Relaxed structures: amorphous SiO2/HfO2 with an oxide layer of 50% Rb and 50% Y

Each slab has the added oxide between SiO2 below and HfO2 above. Learned potentials melted, quenched and relaxed it. DFT then relaxed only its middle, for up to 12 steps.

A slab (Hf24O104Rb4Si24Y4), relaxed in r2SCAN:
160
Lattice="10.5 0 0 0 10.5 0 0 0 29" pbc="T T F"
O 5.563 3.87 5.111
O 8.309 4.967 5.125
O 2.836 3.386 5.345
O 0.028 6.51 5.384
O 0.514 9.245 5.5
O 0.252 3.848 5.608
O 1.137 1.319 5.802
Si 7.028 4.199 5.812
Si 9.777 5.136 5.847
O 6.629 0.207 6.005
O 9.182 0.542 6.024
O 7.637 2.713 6.021
Si 4.324 3.213 5.987
O 4.456 1.588 6.115
Si 1.472 2.885 6.081
Si 0.607 7.782 6.214
O 4.326 9.26 6.164
Si 0.201 0.11 6.335
Si 7.81 1.194 6.52
O 2.194 7.564 6.533
Si 5.103 0.162 6.557
O 6.644 5.121 7.108
Si 3.623 8.075 7.103
O 4.559 6.758 7.317
O 4.365 4.037 7.409
O 9.522 5.233 7.434
O 10.154 7.907 7.538
O 1.792 2.909 7.673
Si 5.218 5.362 7.876
O 0.399 10.289 7.957
O 7.838 1.337 8.122
O 5.194 0.178 8.165
O 1.514 5.421 8.312
O 3.38 8.829 8.529
Si 10.43 5.365 8.756
Si 10.381 8.952 8.77
Si 1.857 3.931 8.879
O 7.74 6.576 9.007
O 6.036 8.473 9.026
O 8.738 9.087 9.122
Si 4.808 9.508 9.193
O 7.768 3.793 9.282
Si 7.789 2.164 9.5
O 5.561 5.294 9.456
O 0.24 3.845 9.563
Si 7.529 8.105 9.553
Si 7.19 5.238 9.765
O 2.949 3.802 9.992
O 10.121 6.301 9.969
O 9.197 1.807 10.23
O 0.549 8.605 10.183
O 6.457 1.741 10.3
O 4.874 10.117 10.705
O 1.323 2.018 10.935
Si 10.347 2.719 10.92
Si 0.325 7.216 11.177
O 7.397 8.051 11.167
Si 5.348 1.118 11.309
O 3.919 1.835 11.291
O 7.582 5.423 11.302
Si 2.699 2.888 11.385
O 1.7 6.939 11.824
Si 7.937 6.821 12.122
O 9.555 7.141 12.245
O 9.888 3.283 12.3
Rb 4.244 6.043 12.338
Rb 2.075 9.88 12.287
O 2.551 3.749 12.65
O 5.993 1.19 12.777
O 7.117 6.738 13.444
O 10.072 0.199 14.123
O 5.773 3.682 14.101
Si 6.039 2.109 14.231
Y 9.532 2.349 14.296
Rb 7.141 9.464 14.415
O 2.441 0.232 14.864
O 7.489 1.796 14.912
O 4.847 1.37 15.07
Rb 3.135 4.327 15.098
Y 6.687 5.5 15.23
O 8.702 4.348 15.256
O 4.793 6.545 15.412
Y 9.967 6.238 15.556
O 0.768 8.103 15.647
Hf 0.651 10.18 15.649
Si 3.79 0.281 15.763
O 8.291 7.379 15.754
O 4.459 9.329 15.887
O 0.392 1.899 16.086
Hf 4.73 7.614 17.013
O 3.581 1.124 17.19
Y 8.116 3.006 17.264
O 6.135 4.076 17.331
O 6.572 6.588 17.343
O 2.18 9.65 17.321
O 10.165 4.371 17.416
O 2.784 6.779 17.352
O 9.87 9.595 17.36
O 6.411 9.094 17.546
O 9.947 6.911 17.645
O 2.848 3.736 17.709
Hf 8.1 7.979 17.723
Hf 1.209 7.954 17.791
O 6.543 1.524 17.915
Hf 0.921 2.808 17.874
Hf 4.769 2.645 18.052
O 9.511 1.86 18.427
Hf 2.933 0.034 19.016
Hf 2.904 5.39 19.029
Hf 6.402 5.404 19.027
O 4.638 6.473 18.959
Hf 10.008 0.107 19.107
O 1.33 1.258 19.095
Hf 9.891 5.453 19.143
Hf 6.201 10.409 19.052
O 1.216 6.51 19.337
O 8.096 6.677 19.318
O 8.109 4.106 19.37
O 4.516 9.233 19.431
O 8.15 9.56 19.444
O 4.552 1.282 19.491
O 1.106 9.216 19.538
O 1.011 4.007 19.588
O 4.695 4.011 19.562
O 2.865 5.178 21.195
O 6.364 5.177 21.195
O 9.866 5.182 21.201
O 2.856 10.428 21.182
O 6.361 10.425 21.181
O 9.859 10.429 21.182
O 2.86 2.651 21.387
O 6.363 2.65 21.384
O 9.862 2.655 21.39
O 2.864 7.898 21.379
O 6.362 7.896 21.38
O 9.863 7.901 21.388
Hf 1.113 3.769 21.683
Hf 4.612 3.766 21.675
Hf 8.112 3.768 21.681
Hf 1.114 9.016 21.664
Hf 4.613 9.014 21.662
Hf 8.111 9.014 21.666
Hf 2.859 1.176 22.77
Hf 6.36 1.176 22.769
Hf 9.859 1.176 22.771
Hf 2.866 6.432 22.777
Hf 6.363 6.43 22.778
Hf 9.865 6.433 22.784
O 1.107 10.381 23.139
O 4.611 10.383 23.133
O 8.109 10.382 23.138
O 1.11 2.323 23.204
O 4.61 2.324 23.199
O 8.109 2.323 23.203
O 1.12 5.135 23.159
O 4.615 5.135 23.15
O 8.113 5.135 23.156
O 1.117 7.579 23.197
O 4.614 7.58 23.198
O 8.111 7.578 23.199

A slab (Hf24O104Rb4Si24Y4), relaxed in r2SCAN:
160
Lattice="10.5 0 0 0 10.5 0 0 0 29" pbc="T T F"
O 8.124 0.929 5.106
O 7.974 6.078 5.25
O 9.106 3.44 5.307
O 7.489 8.835 5.323
O 5.513 0.102 5.419
O 0.269 1.223 5.378
Si 9.298 1.867 5.744
Si 7.098 10.354 5.768
O 2.879 0.58 5.918
O 4.642 2.486 6.011
Si 8.251 4.642 6.029
O 5.643 7.14 6.043
Si 7.268 7.373 6.004
O 6.774 4.021 6.228
O 1.047 9.253 6.183
Si 1.318 0.357 6.299
Si 4.408 0.924 6.303
O 4.247 4.987 6.265
O 2.831 7.26 6.362
Si 5.257 3.793 6.697
Si 4.265 6.544 6.686
Si 1.547 7.996 7.089
O 7.22 0.104 7.38
O 9.171 1.807 7.364
O 9.016 5.047 7.418
O 0.276 7.023 7.372
O 8.074 7.434 7.437
O 1.049 0.831 7.835
O 4.71 0.629 7.893
Si 9.333 6.546 7.992
O 5.75 8.758 8.196
O 5.366 3.629 8.31
O 4.401 6.579 8.307
Si 6.03 10.327 8.433
Si 10.263 1.562 8.517
O 2.059 8.61 8.496
O 2.837 3.448 8.87
O 0.204 2.961 9.204
Si 5.162 7.682 9.247
O 9.466 0.603 9.51
Si 4.434 3.442 9.591
O 9.135 6.758 9.608
Si 1.612 3.289 9.947
O 6.196 10.49 9.997
O 6.51 7.256 10.052
Si 2.399 8.502 10.065
O 4.007 8.279 10.233
O 5.125 2.235 10.462
O 4.535 4.704 10.597
Si 8.033 7.548 10.574
O 1.428 4.678 10.731
O 1.886 9.909 10.655
O 1.569 7.326 10.818
O 8.494 9.105 10.822
Si 8.904 0.18 10.954
O 1.793 2.05 11.009
Si 5.99 1.046 11.235
O 7.705 1.19 11.488
Si 1.397 0.578 11.652
Si 1.702 5.961 11.72
Rb 9.062 4.036 11.833
O 10.244 0.412 11.89
O 8.06 6.843 12.029
Si 4.468 4.987 12.22
O 3.199 6.003 12.336
O 5.311 0.621 12.581
O 5.846 5.66 12.742
O 0.607 5.878 12.875
O 2.158 0.431 13.035
O 4.203 3.678 13.066
Si 6.783 6.958 13.118
O 5.992 8.315 13.073
Rb 0.509 8.674 13.532
Y 2.72 2.381 13.834
O 0.754 3.153 13.791
Y 4.536 9.575 14.151
O 7.51 6.649 14.534
Hf 0.564 4.866 14.732
O 2.981 8.313 14.822
Rb 7.832 0.555 14.966
O 3.814 1.247 15.323
O 0.261 6.869 15.379
O 9.369 4.698 15.783
O 2.209 4.824 15.802
O 5.798 9.391 15.909
Rb 5.708 4.83 16.033
Hf 8.852 6.863 15.96
Y 2.311 7.103 16.361
O 8.991 8.777 16.441
Si 4.451 1.674 16.727
O 6.03 1.494 16.871
O 3.932 3.043 17.427
O 8.022 6.111 17.649
O 3.776 5.929 17.78
Hf 5.791 9.777 17.773
O 3.956 0.572 17.913
O 0.814 3.123 17.889
O 0.958 8.358 17.883
O 3.967 8.534 17.921
O 0.732 0.379 18.006
Y 9.536 4.401 18.016
O 0.826 5.745 17.971
O 7.761 0.018 18.107
Hf 2.429 4.346 18.169
Hf 9.6 9.603 18.182
Hf 2.408 9.633 18.562
O 6.233 8.127 18.942
O 9.165 2.679 19.236
Hf 4.236 6.989 19.408
O 9.355 8.084 19.43
Hf 7.564 1.509 19.542
Hf 0.65 1.802 19.45
O 6.055 2.837 19.51
Hf 7.626 6.814 19.523
Hf 0.712 6.976 19.544
Hf 4.321 1.927 19.611
O 2.548 2.942 19.688
O 5.77 0.315 19.918
O 2.45 8.152 19.923
O 9.519 0.324 19.992
O 2.408 0.451 20.035
O 2.458 5.606 19.951
O 9.452 5.6 19.966
O 5.897 5.794 19.977
O 0.677 1.532 21.628
O 4.177 1.539 21.624
O 7.677 1.539 21.626
O 0.681 6.782 21.631
O 4.178 6.79 21.629
O 7.677 6.791 21.632
O 0.679 4.256 21.822
O 4.178 4.264 21.825
O 7.681 4.265 21.82
O 0.678 9.506 21.813
O 4.179 9.512 21.827
O 7.677 9.513 21.825
Hf 2.427 0.126 22.106
Hf 5.927 0.129 22.112
Hf 9.428 0.128 22.107
Hf 2.428 5.377 22.114
Hf 5.929 5.381 22.11
Hf 9.431 5.379 22.113
Hf 0.677 2.788 23.213
Hf 4.177 2.791 23.21
Hf 7.678 2.795 23.209
Hf 0.678 8.043 23.211
Hf 4.177 8.041 23.215
Hf 7.677 8.044 23.216
O 2.426 1.496 23.578
O 5.925 1.501 23.581
O 9.427 1.498 23.58
O 2.426 3.938 23.642
O 5.93 3.941 23.634
O 9.428 3.94 23.639
O 2.43 6.748 23.586
O 5.926 6.75 23.584
O 9.428 6.75 23.584
O 2.423 9.191 23.637
O 5.928 9.192 23.643
O 9.431 9.193 23.636

A slab (Hf24O104Rb4Si24Y4), relaxed in r2SCAN:
160
Lattice="10.5 0 0 0 10.5 0 0 0 29" pbc="T T F"
O 7.371 4.934 5.184
O 4.651 5.591 5.156
O 1.428 1.684 5.431
O 9.384 2.866 5.426
O 2.756 3.813 5.392
O 6.246 7.569 5.371
O 9.777 0.232 5.696
Si 6.162 5.963 5.673
O 4.251 1.66 5.858
Si 10.389 1.69 6
O 6.855 2.518 6.036
Si 8.045 3.649 6.012
Si 3.29 5.213 5.975
O 2.093 6.323 5.987
O 6.211 10.37 5.997
Si 2.782 2.344 6.08
O 8.3 8.687 6.144
O 0.492 8.458 6.334
Si 6.706 8.83 6.317
Si 5.757 1.38 6.471
Si 9.676 9.382 6.579
Si 1.117 7.121 7.026
O 6.214 5.723 7.279
O 8.59 4.231 7.452
O 3.717 4.89 7.505
O 10.267 6.33 7.511
O 10.495 1.789 7.631
O 2.528 2.356 7.699
O 6.161 8.542 7.814
O 5.701 1.542 8.084
O 9.468 9.701 8.15
O 0.676 4.146 8.316
Si 9.78 4.975 8.278
Si 5.046 5.304 8.31
O 2.06 7.514 8.297
Si 1.121 2.605 8.473
O 5.549 4.006 9.157
Si 6.052 2.475 9.337
O 5.278 6.59 9.311
Si 6.003 8.046 9.337
Si 8.837 9.156 9.576
O 7.65 2.39 9.713
O 9.12 5.476 9.664
O 7.574 8.113 9.716
O 1.358 2.102 9.94
Si 2.138 7.255 9.951
O 9.907 8.157 10.222
O 1.991 8.801 10.432
O 8.428 10.472 10.44
O 0.904 6.246 10.503
O 5.252 8.897 10.513
O 5.235 1.858 10.588
O 3.256 6.434 10.749
Si 9.809 6.584 10.68
Si 8.338 1.513 10.926
Si 0.927 1.919 11.485
O 9.776 1.985 11.451
O 1.505 0.476 11.943
Rb 6.406 5.508 11.858
Si 1.919 9.385 11.936
Si 5.694 1.651 12.123
O 9.219 6.331 12.112
Si 5.014 9.162 12.122
O 7.332 1.861 12.191
Y 2.21 5.137 12.31
O 1.453 3.119 12.369
O 3.452 9.223 12.5
O 5.53 0.131 12.585
O 0.95 8.639 12.929
O 4.857 2.674 13.011
O 5.847 8.127 13.051
O 8.355 9.034 13.776
O 3.809 4.995 13.89
O 0.951 5.753 13.881
Y 9.973 7.489 13.916
Rb 8.93 4.078 14.034
Si 7.12 8.119 14.193
O 7.499 6.545 14.309
Si 4.587 3.6 14.386
Rb 2.268 0.264 14.903
O 6.049 4.035 14.888
Rb 7.033 0.727 15.291
O 3.664 2.698 15.377
Y 2.13 6.101 15.662
Y 5.525 6.184 15.691
O 6.534 8.474 15.67
O 3.505 7.759 15.834
O 0.496 7.653 15.959
O 3.877 5.072 16.706
O 1.64 2.035 17.329
O 8.816 2.059 17.383
Hf 3.44 3.21 17.376
O 1.463 4.635 17.375
O 6.334 5.104 17.4
O 8.788 9.843 17.422
O 8.943 4.539 17.541
O 8.665 7.341 17.502
O 1.798 9.632 17.509
O 5.296 10.03 17.511
O 5.381 2.437 17.558
Hf 10.396 8.513 17.65
Hf 3.694 8.664 17.605
O 5.348 7.415 17.684
Hf 7.056 8.531 17.84
Hf 0.007 3.186 17.94
Hf 7.188 3.321 17.906
O 3.151 7.1 18.772
O 0.203 6.957 18.926
Hf 1.801 0.581 18.996
Hf 8.802 0.62 19.029
O 3.461 1.801 19.039
Hf 5.356 5.865 18.984
Hf 8.787 5.945 18.995
Hf 5.253 0.823 19.053
Hf 1.825 5.696 19.111
O 0.047 1.746 19.33
O 7.106 1.793 19.293
O 3.609 4.522 19.387
O 7.061 7.042 19.378
O 0.018 9.727 19.451
O 3.574 9.815 19.49
O 7.1 9.774 19.474
O 0.068 4.448 19.557
O 7.102 4.472 19.572
O 1.821 0.4 21.162
O 5.315 0.399 21.156
O 8.824 0.402 21.154
O 1.821 5.649 21.159
O 5.318 5.65 21.159
O 8.822 5.653 21.156
O 5.316 3.128 21.348
O 8.818 3.13 21.349
O 1.819 3.127 21.352
O 1.821 8.375 21.35
O 5.317 8.378 21.354
O 8.821 8.382 21.35
Hf 0.068 4.247 21.642
Hf 3.567 4.247 21.643
Hf 7.068 4.247 21.642
Hf 0.072 9.498 21.643
Hf 3.569 9.496 21.648
Hf 7.069 9.495 21.641
Hf 1.818 1.662 22.744
Hf 5.317 1.661 22.737
Hf 8.818 1.66 22.737
Hf 1.819 6.911 22.742
Hf 5.319 6.911 22.742
Hf 8.82 6.914 22.738
O 0.069 0.372 23.114
O 3.57 0.373 23.116
O 7.07 0.372 23.107
O 0.069 5.624 23.11
O 3.568 5.622 23.114
O 7.07 5.622 23.11
O 0.066 2.813 23.168
O 3.569 2.814 23.17
O 7.066 2.811 23.163
O 0.069 8.065 23.168
O 3.567 8.063 23.174
O 7.069 8.063 23.167

A slab (Hf24O104Rb4Si24Y4), relaxed in r2SCAN:
160
Lattice="10.5 0 0 0 10.5 0 0 0 30" pbc="T T F"
O 0.847 8.879 5.415
O 0.932 1.259 5.631
O 0.265 6.257 5.742
O 2.784 7.264 5.758
Si 1.23 7.497 6.185
O 1.045 3.868 6.336
Si 0.783 10.255 6.266
O 8.918 4.305 6.404
O 5.348 8.243 6.367
O 4.71 5.647 6.495
Si 10.377 4.962 6.649
Si 4.135 7.156 6.614
Si 1.398 2.364 6.76
O 9.794 10.191 6.863
O 8.168 1.87 6.986
O 2.973 2.084 7.061
O 4.761 0.127 7.152
O 6.418 3.913 7.182
O 2.071 10.156 7.285
Si 7.937 3.423 7.359
Si 5.804 9.42 7.436
O 7.31 9.97 7.367
Si 8.584 0.428 7.61
Si 3.33 0.616 7.691
Si 5.347 4.935 7.811
O 1.03 7.616 7.815
O 0.608 2.029 8.141
O 10.328 5.417 8.211
O 3.703 7.353 8.173
O 4.253 4.157 8.72
O 5.888 6.121 8.833
O 8.192 3.64 8.933
O 5.713 8.797 8.939
Si 0.256 6.779 8.98
O 9.165 0.664 9.131
Si 4.938 7.411 9.23
O 3.46 0.611 9.298
Si 10.488 1.492 9.541
O 9.492 7.587 9.619
O 1.268 6.435 10.216
Si 3.976 3.72 10.254
O 1.099 0.684 10.393
O 2.627 2.833 10.394
Si 8.729 3.639 10.436
Si 2.666 1.192 10.586
O 9.992 2.639 10.561
O 5.2 2.751 10.637
O 4.55 7.414 10.768
O 9.249 5.058 10.946
Si 9.247 8.089 11.151
O 8.363 9.4 11.172
O 3.865 4.959 11.299
O 6.76 0.839 11.483
O 7.565 3.294 11.486
Si 6.286 2.354 11.752
Si 1.166 6.894 11.771
O 0.286 8.285 11.76
Si 4.043 6.44 11.933
O 3.2 0.752 12.006
O 8.558 7.073 12.223
Si 7.306 10.005 12.246
O 2.612 7.048 12.425
Si 9.224 5.604 12.486
O 0.349 5.879 12.749
O 6.03 9.235 12.761
O 4.987 6.449 13.208
O 5.756 2.505 13.261
Rb 0.871 10.46 13.329
O 8.286 10.403 13.546
Y 4.687 0.221 13.592
O 8.694 4.675 13.63
Rb 0.754 3.557 14.4
Y 6.872 3.924 14.679
Si 5.26 6.248 14.799
O 3.213 9.891 14.791
Si 7.752 0.529 14.967
O 8.149 2.145 14.983
O 6.828 6.144 15.064
O 4.699 4.734 15.198
O 6.211 0.288 15.278
O 4.442 7.173 15.848
O 8.747 0.173 16.228
Rb 9.84 8.231 16.176
Y 3.402 8.985 16.616
O 10.029 3.402 16.857
O 2.123 3.692 16.885
Y 3.442 5.316 16.937
Hf 8.649 2.105 17.014
O 7.031 3.474 17.061
O 1.716 10.114 17.345
O 2.075 7.089 17.357
Rb 6.8 6.855 17.677
Hf 0.909 3.484 18.362
O 10.122 1.592 18.648
O 4.95 4.956 18.619
O 4.9 9.049 18.588
O 7.851 9.075 18.635
O 10.235 5.301 18.741
O 5.032 1.574 18.823
O 7.573 1.567 18.758
Hf 6.165 3.287 18.839
Hf 1.061 0.091 19.047
O 0.102 8.635 19.018
Hf 1.109 6.805 19.089
Hf 6.484 10.368 19.175
O 2.249 4.917 19.285
O 2.089 2.018 19.376
O 7.68 3.72 20.087
O 7.993 6.87 20.204
O 2.713 7.171 20.228
O 2.674 10.173 20.224
Hf 3.735 1.514 20.346
Hf 8.955 8.651 20.287
Hf 8.985 1.679 20.398
Hf 9.06 5.236 20.415
Hf 3.914 5.333 20.355
Hf 4.045 8.639 20.366
O 4.757 3.405 20.75
O 7.771 10.439 20.74
O 10.299 0.058 20.818
O 10.222 3.366 20.811
O 5.125 6.911 20.85
O 10.445 6.844 20.902
O 5.147 10.414 20.859
O 3.903 1.679 22.492
O 9.15 1.677 22.488
O 3.898 5.171 22.494
O 9.147 5.171 22.495
O 3.901 8.67 22.495
O 9.149 8.668 22.493
O 1.175 1.674 22.688
O 6.426 1.672 22.684
O 1.173 5.173 22.697
O 6.424 5.171 22.691
O 1.175 8.67 22.691
O 6.425 8.671 22.688
Hf 0.06 3.422 22.981
Hf 5.309 3.421 22.976
Hf 0.06 6.922 22.984
Hf 5.31 6.92 22.978
Hf 0.063 10.422 22.975
Hf 5.313 10.422 22.977
Hf 2.647 1.673 24.076
Hf 7.897 1.673 24.072
Hf 2.646 5.171 24.08
Hf 7.895 5.17 24.079
Hf 2.646 8.67 24.079
Hf 7.895 8.67 24.076
O 3.938 3.421 24.45
O 3.938 6.921 24.449
O 3.941 10.424 24.447
O 9.189 10.425 24.442
O 1.498 3.42 24.508
O 6.748 3.421 24.501
O 9.189 3.421 24.452
O 1.497 6.924 24.511
O 6.747 6.922 24.504
O 9.187 6.922 24.454
O 1.5 10.423 24.502
O 6.75 10.424 24.502
